Relaxed structures from a DFT study of interstitial H in amorphous In-Ga-Zn oxide (In:Ga:Zn = 1:4:1)

They can include metastable forms and reference structures, such as a clean host or a free molecule. Learned potentials proposed many of the starting structures, and made any amorphous part.

A periodic cell (Ga48HIn12O102Zn12, charge +1), relaxed in r2SCAN:
175
Lattice="12.8658 0 0 0 12.8658 0 0 0 12.8658" pbc="T T T"
O 10.308 1.546 0.111
O 4.691 6.321 0.064
Ga 9.701 6.7 0.333
O 12.52 3.545 0.393
O 7.401 1.887 0.458
Ga 8.765 0.646 0.642
O 1.717 6.876 0.604
In 6.579 7.099 0.64
Ga 7.97 3.847 0.745
Zn 7.757 10.136 0.674
O 4.224 0.454 0.754
Zn 4.661 4.511 0.792
O 9.632 4.81 0.843
O 11.476 6.981 0.783
Ga 4.192 11.305 0.782
O 0.127 9.27 0.881
O 2.284 11.634 1.106
Zn 12.059 5.197 1.235
Ga 5.702 1.549 1.266
Ga 11.561 2.234 1.305
In 2.028 0.878 1.437
O 6.693 5.15 1.488
O 6.407 8.978 1.482
O 12.797 0.955 1.803
O 3.085 4.501 1.935
O 9.191 10.027 2.006
Ga 1.94 5.9 2.13
O 9.04 6.958 2.164
O 5.335 3.045 2.271
O 9.263 0.337 2.407
O 8.147 3.354 2.639
Ga 12.505 9.553 2.57
O 4.399 10.734 2.568
O 11.762 11.305 2.598
O 6.375 0.476 2.697
Ga 9.929 11.522 2.725
O 10.984 3.08 2.821
O 0.349 5.302 2.77
In 9.485 4.997 3.047
Ga 9.51 8.476 3.002
O 2.439 2.076 3.056
O 2.867 7.182 3.149
Ga 5.599 9.38 3.053
Zn 2.525 10.884 3.066
Ga 3.779 3.361 3.299
Ga 6.516 4.278 3.316
Ga 12.781 12.677 3.255
O 1.201 9.641 3.523
O 11.203 8.79 3.626
O 1.685 12.549 3.653
In 8.064 1.524 3.821
O 5.647 7.705 3.859
O 4.83 4.805 4.061
Ga 4.256 6.491 4.138
O 6.455 10.649 4.149
Ga 5.681 12.337 4.072
O 7.618 5.534 4.298
Ga 11.306 2.266 4.437
Ga 1.989 8.227 4.486
O 8.336 8.634 4.461
O 9.454 11.431 4.529
O 11.76 0.441 4.626
Ga 2.781 0.96 4.577
O 10.643 5.644 4.573
O 4.237 2.139 4.74
O 0.369 7.432 4.747
In 12.77 5.387 4.832
O 6.889 3.062 4.906
Ga 7.23 7.214 5.003
Ga 8.022 10.367 5.035
O 4.035 12.339 4.967
O 9.637 2.069 5.176
O 3.328 9.359 5.194
O 6.803 0.405 5.336
O 12.505 3.268 5.344
Ga 11.982 8.7 5.416
Ga 10.905 11.915 5.616
O 3.377 6.883 5.723
O 12.135 10.584 5.725
Ga 5.717 1.952 5.791
O 1.759 4.823 5.906
Zn 7.696 4.417 6.075
Ga 3.516 10.979 6.135
O 1.916 1.51 6.186
Ga 1.125 3.194 6.428
Ga 10.206 6.01 6.368
O 6.128 7.61 6.474
O 10.656 8.045 6.509
Ga 4.413 8.315 6.539
O 8.463 6.765 6.562
O 1.792 11.519 6.611
O 8.065 10.578 6.832
O 11.977 5.769 6.917
O 0.494 8.64 6.935
Ga 9.744 2.522 7
O 9.413 4.33 6.972
Zn 7.984 12.689 7.024
O 4.81 10.095 7.1
O 10.183 12.578 7.127
Ga 2.693 5.92 7.235
Zn 9.087 8.79 7.212
Ga 0.473 10.407 7.339
O 6.421 4.974 7.433
O 5.162 2.204 7.492
Ga 1.924 0.284 7.551
O 8.237 1.684 7.622
Ga 12.703 7.173 7.842
Ga 7.104 6.696 7.881
O 11.245 2.028 7.963
O 3.508 4.441 8.056
O 3.805 7.511 8.099
O 6.406 12.491 8.21
O 0.938 3.287 8.281
O 3.548 12.543 8.256
Ga 11.463 0.029 8.428
Ga 5.311 3.91 8.396
In 6.436 10.403 8.388
O 1.406 6.431 8.539
O 12.017 10.952 8.513
O 7.672 8.601 8.561
O 0.51 0.371 8.681
Ga 5.067 0.833 8.832
Ga 12.093 3.283 9.004
O 1.858 9.989 8.986
Ga 2.532 3.466 9.277
O 11.717 7.776 9.316
Ga 7.983 1.646 9.428
Ga 2.982 8.523 9.362
O 11.115 4.731 9.56
O 7.707 6.26 9.584
Ga 3.1 11.3 9.581
O 3.484 1.961 9.657
O 6.348 2.455 9.701
O 4.326 9.918 9.856
O 9.261 2.774 10.112
O 5.126 4.697 10.141
O 11.003 0.125 10.227
In 12.195 9.741 10.185
In 8.954 4.779 10.261
O 8.176 0.14 10.437
Ga 11.497 6.315 10.425
Zn 1.637 6.127 10.502
O 6.941 10.365 10.497
O 5.221 0.071 10.621
In 8.06 8.16 10.588
O 12.497 2.371 10.658
In 0.45 0.26 10.808
O 3.138 7.333 10.774
O 1.969 4.197 10.875
Zn 4.902 6.42 10.857
O 10.044 9.842 10.896
Zn 9.656 11.812 10.988
Zn 10.585 1.849 11.099
O 2.441 12.172 11.052
Ga 6.023 3.489 11.2
Ga 6.777 12.091 11.248
O 9.852 6.457 11.269
O 0.758 8.72 11.324
O 6.016 7.979 11.38
O 0.019 6.086 11.549
Ga 5.27 9.682 11.46
In 3.7 1.161 11.584
O 12.674 11.344 11.576
H 10.092 9.599 11.834
Ga 0.781 3.248 11.879
O 7.533 4.317 11.852
O 1.68 1.612 12.311
O 4.903 2.807 12.49
In 1.437 10.411 12.477
O 3.621 9.659 12.631
O 8.386 8.051 12.683
O 5.79 11.122 12.653
O 8.425 11.858 12.694
Ga 0.158 7.624 12.775
Zn 3.288 7.703 12.776

A periodic cell (Ga48HIn12O102Zn12, charge +1), relaxed in HSE06:
175
Lattice="12.8658 0 0 0 12.8658 0 0 0 12.8658" pbc="T T T"
O 10.321 1.535 0.115
O 4.697 6.336 0.07
Ga 9.713 6.67 0.328
O 12.526 3.539 0.381
O 7.405 1.907 0.483
O 1.719 6.911 0.64
In 6.581 7.101 0.635
O 4.239 0.446 0.74
Ga 8.768 0.671 0.651
Zn 7.677 10.245 0.727
Ga 7.957 3.858 0.76
Zn 4.659 4.518 0.797
O 11.486 6.957 0.777
Ga 4.188 11.299 0.773
O 9.618 4.803 0.87
O 0.096 9.281 0.879
O 2.283 11.644 1.092
Ga 5.701 1.552 1.271
Ga 11.575 2.231 1.3
Zn 12.084 5.186 1.251
In 2.032 0.875 1.416
O 6.688 5.162 1.494
O 6.426 8.966 1.5
O 12.813 0.953 1.792
O 3.082 4.499 1.937
O 9.163 10.053 2.001
Ga 1.949 5.902 2.141
O 9.063 6.971 2.164
O 5.339 3.048 2.271
O 9.238 0.338 2.415
O 4.381 10.695 2.545
Ga 12.49 9.563 2.571
O 11.751 11.316 2.597
O 6.367 0.491 2.712
O 8.144 3.374 2.659
Ga 9.922 11.533 2.731
O 10.991 3.06 2.812
O 0.366 5.299 2.787
O 2.477 2.044 3.029
Ga 9.493 8.498 2.992
Zn 2.516 10.891 3.047
In 9.464 5.026 3.05
Ga 5.595 9.376 3.057
O 2.863 7.167 3.18
Ga 12.78 12.685 3.245
Ga 3.786 3.354 3.29
Ga 6.512 4.289 3.319
O 1.199 9.636 3.495
O 11.187 8.808 3.622
O 1.675 12.545 3.654
In 8.058 1.546 3.825
O 5.631 7.719 3.886
O 4.824 4.806 4.046
O 6.455 10.664 4.133
Ga 5.692 12.354 4.09
Ga 4.256 6.489 4.163
O 7.605 5.551 4.3
Ga 11.299 2.265 4.43
Ga 1.97 8.235 4.471
O 8.318 8.643 4.452
O 9.458 11.422 4.531
O 11.756 0.439 4.613
Ga 2.784 0.948 4.564
O 10.645 5.629 4.562
O 4.229 2.136 4.745
O 0.358 7.44 4.75
In 12.768 5.39 4.838
O 6.881 3.07 4.91
Ga 7.222 7.226 5.013
Ga 8.015 10.373 5.029
O 4.032 12.32 4.951
O 9.637 2.055 5.175
O 3.305 9.329 5.218
O 6.801 0.425 5.34
O 12.5 3.265 5.337
Ga 11.969 8.7 5.42
Ga 10.911 11.914 5.608
O 12.134 10.58 5.731
Ga 5.709 1.967 5.792
O 3.402 6.852 5.753
O 1.748 4.81 5.908
Zn 7.691 4.428 6.076
Ga 3.514 10.958 6.122
O 1.909 1.496 6.165
Ga 1.117 3.179 6.413
Ga 10.204 6.013 6.351
O 6.13 7.604 6.493
O 10.637 8.049 6.497
O 8.462 6.765 6.558
Ga 4.408 8.298 6.557
O 1.8 11.498 6.618
O 8.052 10.573 6.824
O 9.42 4.327 6.942
O 11.97 5.785 6.898
O 0.475 8.635 6.942
Ga 9.751 2.525 6.994
Zn 7.978 12.697 7.037
O 4.81 10.087 7.092
O 10.197 12.562 7.124
Ga 2.689 5.898 7.234
Zn 9.078 8.793 7.221
Ga 0.47 10.396 7.345
Ga 1.916 0.272 7.529
O 5.18 2.208 7.499
O 6.432 4.973 7.451
O 8.261 1.681 7.638
Ga 12.705 7.164 7.844
Ga 7.12 6.687 7.884
O 11.242 2.023 7.964
O 3.518 4.438 8.065
O 3.786 7.522 8.115
O 6.39 12.481 8.203
O 0.951 3.25 8.268
O 3.533 12.56 8.26
Ga 11.461 0.018 8.427
Ga 5.32 3.91 8.41
In 6.431 10.403 8.375
O 1.395 6.393 8.523
O 12.025 10.938 8.526
O 7.663 8.603 8.574
O 0.507 0.355 8.663
Ga 5.065 0.831 8.831
Ga 12.111 3.26 9.001
O 1.857 9.994 8.99
Ga 2.537 3.452 9.266
O 11.738 7.76 9.329
Ga 7.996 1.663 9.437
Ga 2.992 8.546 9.373
O 11.151 4.709 9.558
O 7.757 6.259 9.576
Ga 3.085 11.313 9.575
O 3.515 1.974 9.667
O 6.365 2.47 9.703
O 4.314 9.941 9.855
O 9.268 2.782 10.137
O 5.146 4.707 10.145
O 11.008 0.119 10.222
In 12.189 9.736 10.192
In 8.974 4.777 10.292
O 8.177 0.134 10.408
Ga 11.527 6.289 10.426
Zn 1.645 6.119 10.48
O 6.921 10.375 10.481
O 5.234 0.087 10.627
In 8.017 8.144 10.589
O 12.521 2.343 10.656
In 0.466 0.253 10.782
O 3.125 7.346 10.775
O 1.96 4.184 10.854
Zn 4.88 6.423 10.866
O 10.055 9.853 10.909
Zn 9.652 11.814 10.98
O 2.444 12.202 11.036
Zn 10.601 1.838 11.099
Ga 6.03 3.494 11.202
Ga 6.783 12.098 11.23
O 9.902 6.397 11.282
O 0.744 8.739 11.342
O 5.994 7.995 11.369
Ga 5.263 9.697 11.446
In 3.713 1.169 11.582
O 0.048 6.098 11.552
O 12.693 11.355 11.559
H 10.093 9.606 11.842
Ga 0.793 3.234 11.875
O 7.537 4.312 11.861
O 1.707 1.62 12.314
O 4.912 2.812 12.488
In 1.412 10.415 12.492
O 8.369 7.946 12.648
O 3.612 9.681 12.614
O 5.802 11.112 12.657
O 8.399 11.903 12.688
Ga 0.159 7.625 12.782
Zn 3.284 7.714 12.772

A periodic cell (Ga48HIn12O102Zn12, charge -1), relaxed in r2SCAN:
175
Lattice="12.8658 0 0 0 12.8658 0 0 0 12.8658" pbc="T T T"
O 10.061 2.157 0.23
O 7.478 1.682 0.443
Ga 9.712 6.747 0.38
Ga 8.876 0.403 0.516
O 12.643 3.612 0.487
Ga 8.545 3.401 0.628
O 1.682 6.822 0.6
In 6.514 7.119 0.619
Zn 7.899 9.93 0.676
O 4.196 0.501 0.811
Zn 4.749 4.558 0.846
O 11.483 7.079 0.831
Ga 4.07 11.307 0.789
O 9.832 4.861 0.941
O 0.24 9.258 0.944
O 2.208 11.677 1.111
Ga 5.761 1.543 1.253
Zn 12.009 5.262 1.272
In 2.033 0.934 1.449
Ga 11.573 2.374 1.361
O 6.358 9.011 1.457
O 6.494 5.333 1.631
O 12.75 1.001 1.766
O 3.125 4.502 1.954
Ga 1.943 5.871 2.133
O 9.26 9.996 2.066
O 9.066 6.983 2.217
O 5.377 3.019 2.299
O 9.315 0.327 2.36
O 8.187 3.368 2.544
Ga 12.544 9.555 2.601
O 4.343 10.725 2.566
O 11.799 11.305 2.621
O 6.386 0.49 2.738
Ga 9.963 11.524 2.733
O 0.345 5.325 2.803
O 11.003 3.124 2.917
Ga 5.587 9.409 3.039
O 2.435 2.113 3.097
In 9.469 5.035 3.081
O 2.882 7.172 3.14
Ga 9.573 8.467 3.08
Zn 2.489 10.914 3.081
Ga 6.534 4.33 3.238
Ga 12.769 12.727 3.227
Ga 3.825 3.358 3.315
O 1.215 9.648 3.595
O 11.264 8.796 3.683
O 1.668 12.596 3.65
In 8.082 1.536 3.761
O 5.643 7.755 3.904
O 4.851 4.791 4.114
Ga 4.286 6.483 4.12
O 6.452 10.672 4.146
Ga 5.69 12.372 4.113
O 7.633 5.545 4.321
Ga 11.302 2.271 4.505
Ga 2.028 8.209 4.5
O 8.349 8.651 4.497
O 9.481 11.443 4.538
O 11.777 0.452 4.637
Ga 2.787 0.978 4.597
O 10.654 5.688 4.59
O 4.265 2.128 4.765
O 0.413 7.433 4.816
O 6.934 3.078 4.871
In 12.778 5.399 4.863
Ga 7.236 7.23 5.027
Ga 8.027 10.395 5.029
O 4.023 12.337 4.971
O 9.623 2.042 5.203
O 3.341 9.357 5.224
O 6.822 0.427 5.363
O 12.513 3.281 5.39
Ga 12.034 8.725 5.477
Ga 10.931 11.918 5.636
O 3.395 6.875 5.71
Ga 5.765 1.995 5.799
O 12.159 10.601 5.793
O 1.778 4.82 5.961
Zn 7.69 4.442 6.08
O 1.927 1.527 6.21
Ga 3.514 10.981 6.154
Ga 10.213 6.035 6.385
Ga 1.12 3.202 6.479
O 6.132 7.58 6.501
O 10.659 8.075 6.519
Ga 4.437 8.319 6.527
O 8.477 6.778 6.581
O 1.794 11.527 6.632
O 8.075 10.622 6.824
O 9.426 4.333 6.946
O 11.981 5.783 6.929
Ga 9.744 2.53 7.032
O 0.488 8.65 7.003
Zn 8.01 12.712 7.027
O 4.836 10.109 7.095
O 10.206 12.598 7.136
Zn 9.107 8.835 7.241
Ga 2.723 5.935 7.258
O 5.223 2.246 7.514
O 6.497 4.991 7.517
Ga 0.503 10.409 7.461
Ga 1.932 0.29 7.566
O 8.267 1.676 7.688
Ga 7.16 6.737 7.943
Ga 12.697 7.171 7.887
O 11.275 2.047 7.957
O 3.577 4.499 8.145
O 3.779 7.534 8.077
O 6.434 12.525 8.222
O 0.952 3.294 8.332
O 3.568 12.571 8.263
In 6.445 10.44 8.393
Ga 11.465 0.028 8.46
Ga 5.392 3.923 8.491
O 7.653 8.638 8.533
O 1.407 6.424 8.555
O 12.027 10.979 8.589
O 0.525 0.4 8.698
Ga 5.096 0.861 8.843
O 1.875 10.032 8.957
Ga 12.088 3.274 9.054
Ga 2.56 3.486 9.3
O 11.655 7.738 9.321
Ga 2.952 8.542 9.342
Ga 8.021 1.612 9.502
O 11.122 4.741 9.56
O 7.827 6.373 9.641
Ga 3.106 11.331 9.592
O 3.527 1.996 9.675
O 6.418 2.509 9.747
O 4.28 9.913 9.845
O 9.299 2.796 10.116
O 11.01 0.19 10.245
O 5.288 4.735 10.228
In 8.963 4.807 10.304
In 11.896 9.736 10.289
Zn 1.625 6.133 10.519
Ga 11.497 6.305 10.462
O 6.869 10.381 10.484
O 5.255 0.136 10.613
O 8.2 0.16 10.59
In 8.177 8.404 10.608
O 12.488 2.403 10.731
O 3.107 7.357 10.749
O 9.844 9.862 10.722
In 0.432 0.27 10.825
O 2.005 4.215 10.899
Zn 4.896 6.462 10.853
Zn 9.691 11.748 11.111
O 2.435 12.203 11.053
Zn 10.558 1.843 11.193
Ga 6.151 3.497 11.303
O 0.599 8.734 11.302
Ga 6.747 12.068 11.341
O 9.9 6.41 11.367
O 6.025 8.013 11.376
Ga 5.193 9.665 11.452
In 3.739 1.179 11.61
O 0.02 6.058 11.577
O 12.638 11.369 11.6
Ga 0.812 3.285 11.913
O 7.706 4.215 12.014
O 1.712 1.645 12.321
In 1.395 10.406 12.441
O 4.983 2.799 12.53
O 5.469 11.158 12.516
O 3.458 9.607 12.643
O 8.352 8.024 12.729
H 10.247 12.599 12.671
Ga 0.144 7.639 12.784
Zn 3.236 7.682 12.786
O 7.985 11.695 12.799
O 4.631 6.324 12.862

A periodic cell (Ga48HIn12O102Zn12, charge -1), relaxed in HSE06:
175
Lattice="12.8658 0 0 0 12.8658 0 0 0 12.8658" pbc="T T T"
O 4.634 6.348 0.002
O 10.067 2.161 0.237
Ga 9.721 6.743 0.386
Ga 8.858 0.397 0.522
O 7.48 1.683 0.457
O 12.641 3.609 0.474
Ga 8.56 3.396 0.637
O 1.681 6.854 0.634
In 6.514 7.129 0.614
Zn 7.913 9.924 0.677
O 4.21 0.499 0.794
O 11.489 7.074 0.832
Ga 4.07 11.297 0.772
Zn 4.744 4.573 0.853
O 0.22 9.274 0.949
O 9.832 4.864 0.966
O 2.214 11.689 1.097
Ga 5.76 1.548 1.255
Zn 12.019 5.259 1.279
In 2.042 0.932 1.432
Ga 11.581 2.374 1.359
O 6.378 9.002 1.468
O 6.486 5.356 1.633
O 12.765 1.006 1.76
O 3.121 4.504 1.961
Ga 1.945 5.874 2.144
O 9.266 10.001 2.072
O 9.081 6.996 2.219
O 5.382 3.027 2.294
O 9.286 0.317 2.364
O 8.186 3.383 2.55
O 4.331 10.69 2.539
Ga 12.536 9.568 2.608
O 11.796 11.318 2.626
Ga 9.962 11.531 2.737
O 6.379 0.514 2.756
O 0.352 5.325 2.814
O 11.005 3.105 2.914
Ga 5.591 9.411 3.036
O 2.471 2.087 3.073
In 9.453 5.056 3.081
Ga 9.575 8.476 3.088
Zn 2.481 10.921 3.056
Ga 6.532 4.344 3.23
O 2.879 7.158 3.167
Ga 12.773 12.739 3.219
Ga 3.835 3.354 3.308
O 1.218 9.645 3.578
O 1.665 12.594 3.65
O 11.264 8.802 3.689
In 8.076 1.557 3.76
O 5.632 7.769 3.921
O 4.851 4.793 4.1
Ga 4.289 6.483 4.139
O 6.454 10.686 4.132
Ga 5.702 12.386 4.127
O 7.624 5.558 4.316
Ga 11.295 2.269 4.503
Ga 2.015 8.213 4.489
O 8.34 8.656 4.496
O 9.49 11.431 4.539
O 11.777 0.451 4.627
Ga 2.792 0.97 4.587
O 10.654 5.675 4.58
O 4.26 2.128 4.771
O 0.412 7.435 4.83
O 6.931 3.085 4.872
In 12.775 5.4 4.867
Ga 7.228 7.237 5.033
Ga 8.025 10.4 5.019
O 4.024 12.322 4.96
O 9.621 2.028 5.202
O 3.324 9.329 5.247
O 6.82 0.444 5.368
O 12.507 3.279 5.385
Ga 12.028 8.721 5.489
Ga 10.941 11.915 5.627
O 3.418 6.846 5.733
Ga 5.761 2.01 5.8
O 12.161 10.595 5.802
O 1.765 4.809 5.966
Zn 7.682 4.454 6.08
Ga 3.512 10.962 6.14
O 1.92 1.516 6.192
Ga 10.209 6.032 6.37
Ga 1.111 3.19 6.47
O 6.134 7.575 6.513
O 10.645 8.073 6.51
Ga 4.434 8.302 6.541
O 8.475 6.772 6.573
O 1.802 11.506 6.639
O 8.064 10.621 6.811
O 9.429 4.327 6.921
O 11.972 5.792 6.915
Ga 9.745 2.53 7.029
O 0.467 8.643 7.019
Zn 7.999 12.719 7.032
O 4.832 10.101 7.091
O 10.22 12.584 7.129
Zn 9.1 8.839 7.237
Ga 2.719 5.918 7.26
Ga 1.921 0.278 7.545
O 5.241 2.25 7.522
O 6.506 4.993 7.536
Ga 0.5 10.398 7.469
O 8.287 1.668 7.707
Ga 7.18 6.732 7.947
Ga 12.693 7.156 7.893
O 11.268 2.046 7.962
O 3.755 7.542 8.085
O 3.583 4.497 8.156
O 6.416 12.514 8.213
O 0.956 3.262 8.324
O 3.549 12.587 8.27
In 6.445 10.439 8.372
Ga 11.459 0.014 8.459
Ga 5.4 3.925 8.507
O 1.395 6.389 8.544
O 7.649 8.639 8.533
O 12.029 10.963 8.601
O 0.516 0.38 8.678
Ga 5.088 0.857 8.838
O 1.872 10.036 8.963
Ga 12.097 3.254 9.059
Ga 2.559 3.477 9.291
O 11.668 7.722 9.335
Ga 2.957 8.56 9.349
Ga 8.028 1.632 9.514
O 11.15 4.724 9.576
O 7.878 6.383 9.637
Ga 3.09 11.343 9.589
O 3.551 2.012 9.684
O 6.432 2.531 9.752
O 4.266 9.929 9.845
O 9.303 2.808 10.133
O 11.004 0.181 10.237
O 5.31 4.751 10.236
In 8.977 4.811 10.332
In 11.886 9.73 10.293
Zn 1.624 6.125 10.503
Ga 11.513 6.29 10.474
O 6.859 10.386 10.458
O 5.262 0.152 10.612
O 8.191 0.167 10.582
In 8.163 8.414 10.601
O 12.504 2.37 10.732
O 3.096 7.365 10.747
O 9.839 9.852 10.716
In 0.434 0.259 10.799
O 1.984 4.203 10.88
Zn 4.882 6.47 10.863
O 2.428 12.231 11.036
Zn 9.675 11.746 11.099
Zn 10.558 1.83 11.197
Ga 6.159 3.505 11.308
O 0.575 8.755 11.32
Ga 6.744 12.066 11.324
O 9.929 6.373 11.391
O 6.024 8.027 11.371
Ga 5.192 9.673 11.433
In 3.752 1.19 11.607
O 0.039 6.079 11.585
O 12.645 11.379 11.59
Ga 0.819 3.265 11.913
O 7.717 4.204 12.025
O 1.74 1.655 12.329
O 4.99 2.808 12.528
In 1.372 10.412 12.454
O 5.472 11.149 12.504
O 3.438 9.626 12.626
O 8.35 8.002 12.711
H 10.24 12.623 12.673
Ga 0.143 7.648 12.794
Zn 3.225 7.695 12.779
O 7.985 11.688 12.781

A periodic cell (Ga48HIn12O102Zn12, charge +1), relaxed in r2SCAN:
175
Lattice="12.8658 0 0 0 12.8658 0 0 0 12.8658" pbc="T T T"
O 10.312 1.583 0.099
O 4.734 6.362 0.076
O 12.564 3.526 0.405
Ga 9.857 6.518 0.377
H 8.807 8.706 0.379
O 7.396 1.958 0.472
Ga 8.769 0.729 0.646
O 1.761 6.855 0.605
In 6.606 7.122 0.683
O 4.204 0.463 0.77
Ga 7.961 3.853 0.771
Zn 4.707 4.537 0.797
Ga 4.119 11.296 0.764
O 9.654 4.713 0.918
O 11.588 6.885 0.876
O 0.167 9.222 0.893
Zn 7.44 10.589 0.936
O 2.241 11.626 1.078
Ga 5.694 1.563 1.267
Ga 11.565 2.238 1.3
Zn 12.209 5.132 1.345
In 2.018 0.884 1.439
O 6.704 5.169 1.516
O 6.474 9.008 1.524
O 12.789 0.95 1.797
O 3.146 4.514 1.936
O 9.117 10.035 1.938
Ga 2.008 5.912 2.146
O 9.089 6.944 2.147
O 5.364 3.044 2.301
O 9.277 0.339 2.396
O 4.36 10.683 2.532
Ga 12.509 9.528 2.565
O 11.765 11.288 2.557
O 6.394 0.445 2.66
O 8.148 3.348 2.679
Ga 9.937 11.507 2.68
O 11.029 3.088 2.834
O 0.479 5.244 2.857
Ga 9.491 8.485 2.993
Zn 2.503 10.878 3.046
O 2.447 2.09 3.057
In 9.508 4.966 3.096
Ga 5.555 9.36 3.071
O 2.904 7.208 3.154
Ga 12.776 12.659 3.234
Ga 3.797 3.361 3.305
Ga 6.529 4.274 3.357
O 1.187 9.651 3.541
O 11.176 8.82 3.618
O 1.687 12.558 3.621
In 8.083 1.526 3.837
O 5.662 7.681 3.835
O 4.837 4.8 4.1
O 6.449 10.667 4.104
Ga 5.685 12.364 4.071
Ga 4.266 6.488 4.166
O 7.64 5.538 4.309
Ga 11.341 2.253 4.443
O 8.317 8.648 4.439
Ga 1.988 8.231 4.486
O 9.469 11.412 4.486
O 11.771 0.423 4.614
Ga 2.788 0.958 4.563
O 10.672 5.667 4.586
O 4.263 2.116 4.732
O 0.356 7.451 4.719
In 12.797 5.398 4.881
O 4.031 12.329 4.936
O 6.909 3.081 4.951
Ga 7.245 7.214 5.011
Ga 8.012 10.388 5.008
O 9.665 2.076 5.171
O 3.356 9.352 5.156
O 6.811 0.421 5.322
O 12.52 3.265 5.367
Ga 11.985 8.713 5.428
Ga 10.913 11.89 5.598
O 3.356 6.894 5.729
O 12.152 10.579 5.745
Ga 5.729 1.969 5.811
O 1.784 4.815 5.941
Zn 7.708 4.449 6.118
Ga 3.505 10.967 6.1
O 1.936 1.497 6.177
Ga 1.148 3.178 6.431
Ga 10.221 6.051 6.38
O 6.112 7.571 6.449
O 10.635 8.082 6.505
Ga 4.423 8.316 6.536
O 8.467 6.786 6.563
O 1.797 11.503 6.606
O 8.049 10.63 6.798
O 11.997 5.803 6.919
O 0.505 8.622 6.938
Ga 9.77 2.546 6.992
O 9.446 4.352 6.966
Zn 8.008 12.706 7.026
O 4.799 10.104 7.077
O 10.19 12.553 7.11
Zn 9.074 8.851 7.206
Ga 2.722 5.92 7.256
Ga 0.512 10.375 7.409
Ga 1.933 0.266 7.54
O 5.18 2.241 7.506
O 6.503 5.007 7.536
O 8.254 1.707 7.604
O 11.259 2.009 7.944
Ga 7.139 6.763 7.918
Ga 12.734 7.173 7.881
O 3.548 4.456 8.088
O 3.85 7.501 8.102
O 6.396 12.538 8.191
O 0.968 3.258 8.284
O 3.558 12.56 8.269
Ga 5.35 3.937 8.439
In 6.392 10.463 8.38
Ga 11.482 12.861 8.402
O 7.581 8.669 8.488
O 1.445 6.438 8.565
O 12.053 10.934 8.556
O 0.52 0.367 8.666
Ga 5.065 0.865 8.847
O 1.926 9.978 8.938
Ga 12.117 3.239 9.001
Ga 2.555 3.456 9.272
O 11.694 7.709 9.328
Ga 7.996 1.675 9.409
Ga 3.015 8.515 9.353
O 11.156 4.694 9.531
O 7.895 6.432 9.604
Ga 3.119 11.294 9.575
O 3.529 1.973 9.672
O 6.364 2.486 9.716
O 4.369 9.921 9.849
O 9.254 2.801 10.123
O 10.985 0.109 10.187
O 5.192 4.755 10.173
In 8.968 4.813 10.267
In 11.956 9.696 10.262
O 8.205 0.145 10.379
Ga 11.565 6.239 10.434
Zn 1.713 6.111 10.522
In 8.202 8.425 10.521
O 6.93 10.43 10.502
O 5.246 0.102 10.649
O 9.858 9.808 10.626
O 12.505 2.336 10.662
Zn 9.597 11.68 10.708
In 0.426 0.219 10.791
O 3.197 7.348 10.78
O 2 4.171 10.876
Zn 5.005 6.486 10.885
O 2.434 12.153 11.042
Zn 10.568 1.809 11.069
Ga 6.049 3.512 11.227
O 0.676 8.711 11.295
Ga 6.808 12.155 11.278
O 9.981 6.308 11.376
O 6.161 8.03 11.444
Ga 5.303 9.694 11.46
In 3.697 1.165 11.597
O 0.092 6.044 11.557
O 12.62 11.332 11.585
Ga 0.794 3.228 11.865
O 7.544 4.37 11.877
O 1.69 1.598 12.309
In 1.392 10.391 12.434
O 4.917 2.821 12.506
O 3.61 9.659 12.593
O 8.542 7.948 12.691
O 5.742 11.136 12.684
O 8.224 12.012 12.731
Ga 0.19 7.585 12.77
Zn 3.308 7.719 12.783
